Relaxed surfaces of SnZrS3 (Pnma)

Miller indices refer to the conventional cell with roughly a = 9.5 Å, b = 3.7 Å, c = 14.1 Å. A slab's termination, or an adsorbate's site, needn't be the most stable one. Unless it was free, the lattice is the bulk crystal's, which may come from another functional.

A (001) slab (12 S, 4 Sn and 4 Zr atoms), relaxed in r2SCAN:
20
Lattice="3.7423 0 0 0 9.466 0 0 0 28.0968" pbc="T T F"
S 0.936 7.373 7.508
Sn 2.807 8.981 8.348
S 2.807 4.562 8.998
Zr 0.936 6.169 9.729
S 0.936 1.645 10.491
S 2.807 7.735 10.617
Zr 2.807 3.245 11.218
S 0.936 4.863 11.992
Sn 0.936 0.53 12.968
S 2.807 2.23 13.566
S 2.807 6.963 14.531
Sn 0.936 5.263 15.129
S 0.936 0.13 16.105
Zr 2.807 7.978 16.878
S 2.807 3.002 17.48
S 0.936 6.378 17.606
Zr 0.936 1.436 18.368
S 2.807 9.295 19.099
Sn 2.807 4.248 19.749
S 0.936 2.64 20.589

A (101) slab (24 S, 8 Sn and 8 Zr atoms), relaxed in r2SCAN:
40
Lattice="3.7423 0 0 0 16.9837 0 0 0 32.5278" pbc="T T F"
Sn 0.936 16.447 7.648
S 2.807 1.012 8.51
S 0.936 6.782 9.773
S 0.936 15.14 9.874
Sn 0.936 4.161 10.261
Zr 2.807 16.68 10.756
S 2.807 9.639 11.374
Zr 2.807 7.101 11.485
S 0.936 1.273 11.59
S 2.807 4.551 11.989
S 0.936 12.42 12.803
Zr 0.936 9.917 13.139
S 2.807 15.67 13.08
S 0.936 7.31 13.285
Zr 0.936 0.265 13.991
Sn 2.807 12.748 14.576
S 2.807 1.758 14.858
S 2.807 10.109 14.9
Sn 0.936 4.954 15.322
S 0.936 15.866 16.117
S 2.807 6.393 16.411
Sn 2.807 0.322 17.205
S 0.936 12.151 17.628
S 0.936 3.518 17.669
Sn 0.936 9.511 17.951
Zr 2.807 5.011 18.537
S 2.807 14.95 19.243
S 0.936 6.589 19.448
Zr 2.807 12.343 19.389
S 2.807 9.839 19.725
S 0.936 0.725 20.539
S 2.807 4.003 20.938
Zr 0.936 15.159 21.043
S 0.936 12.62 21.154
Zr 0.936 5.58 21.772
Sn 2.807 1.115 22.267
S 2.807 7.12 22.654
S 2.807 15.478 22.754
S 0.936 4.263 24.017
Sn 2.807 5.813 24.88

A (100) slab (24 S, 8 Sn and 8 Zr atoms), relaxed in r2SCAN:
40
Lattice="3.7423 0 0 0 14.1011 0 0 0 37.6412" pbc="T T F"
Sn 0.936 2.348 7.579
S 0.936 14.085 8.611
S 2.807 3.089 9.185
Zr 2.807 0.698 10.248
S 2.807 12.612 11.511
S 0.936 1.501 11.828
Sn 0.936 4.637 12.317
Zr 0.936 13.335 13.165
S 0.936 7.096 13.393
S 2.807 4.002 13.974
S 0.936 11.065 14.25
S 2.807 0.054 14.716
Zr 2.807 6.382 14.968
Sn 2.807 11.756 15.919
S 2.807 8.541 16.352
S 0.936 5.557 16.593
Sn 0.936 2.407 16.962
Zr 0.936 7.732 17.972
S 0.936 14.041 18.091
S 2.807 3.024 18.653
S 0.936 10.074 18.989
S 2.807 6.99 19.55
Zr 2.807 0.681 19.669
Sn 2.807 9.458 20.68
S 2.807 12.608 21.049
S 0.936 1.491 21.29
Sn 0.936 4.706 21.722
Zr 0.936 13.433 22.673
S 0.936 7.105 22.925
S 2.807 4.015 23.391
S 0.936 11.052 23.667
S 2.807 0.045 24.248
Zr 2.807 6.284 24.476
Sn 2.807 11.688 25.324
S 2.807 8.551 25.813
S 0.936 5.561 26.13
Zr 0.936 7.749 27.394
S 0.936 10.14 28.456
S 2.807 7.035 29.03
Sn 2.807 9.399 30.062

A (102) slab (24 S, 8 Sn and 8 Zr atoms), relaxed in r2SCAN with the first 20 atoms held:
40
Lattice="3.7423 0 0 0 23.6064 0 0 0 29.8038" pbc="T T F"
S 0.936 13.172 12.874
S 2.807 22.617 13.06
Sn 0.936 5.631 13.154
Zr 0.936 0.789 13.386
S 2.807 16.394 13.492
S 2.807 2.504 13.719
S 2.807 7.367 13.652
S 0.936 19.435 13.85
Sn 0.936 10.789 14.153
Zr 2.807 13.983 14.421
Zr 0.936 17.215 15.102
Sn 2.807 20.409 15.37
S 2.807 11.763 15.674
S 0.936 5.088 15.804
S 0.936 0.225 15.871
S 0.936 14.804 16.031
Zr 2.807 6.803 16.138
Sn 2.807 1.96 16.369
S 0.936 8.58 16.464
S 2.807 18.026 16.649
Sn 0.936 21.59 7.684
S 2.807 23.345 7.961
S 0.936 21.147 10.219
Zr 2.807 22.904 10.497
S 0.936 1.046 10.825
S 0.936 20.801 18.512
S 2.807 6.602 18.707
Zr 0.936 8.368 19.006
S 2.807 0.297 19.157
S 2.807 10.109 19.322
S 0.936 3.347 19.489
Sn 0.936 18.413 19.51
Zr 2.807 21.475 20.165
Zr 0.936 1.079 20.764
Sn 2.807 4.233 21.023
S 2.807 19.178 21.178
S 0.936 7.854 21.54
S 0.936 22.325 21.73
Sn 2.807 9.604 21.854
S 2.807 1.938 22.304
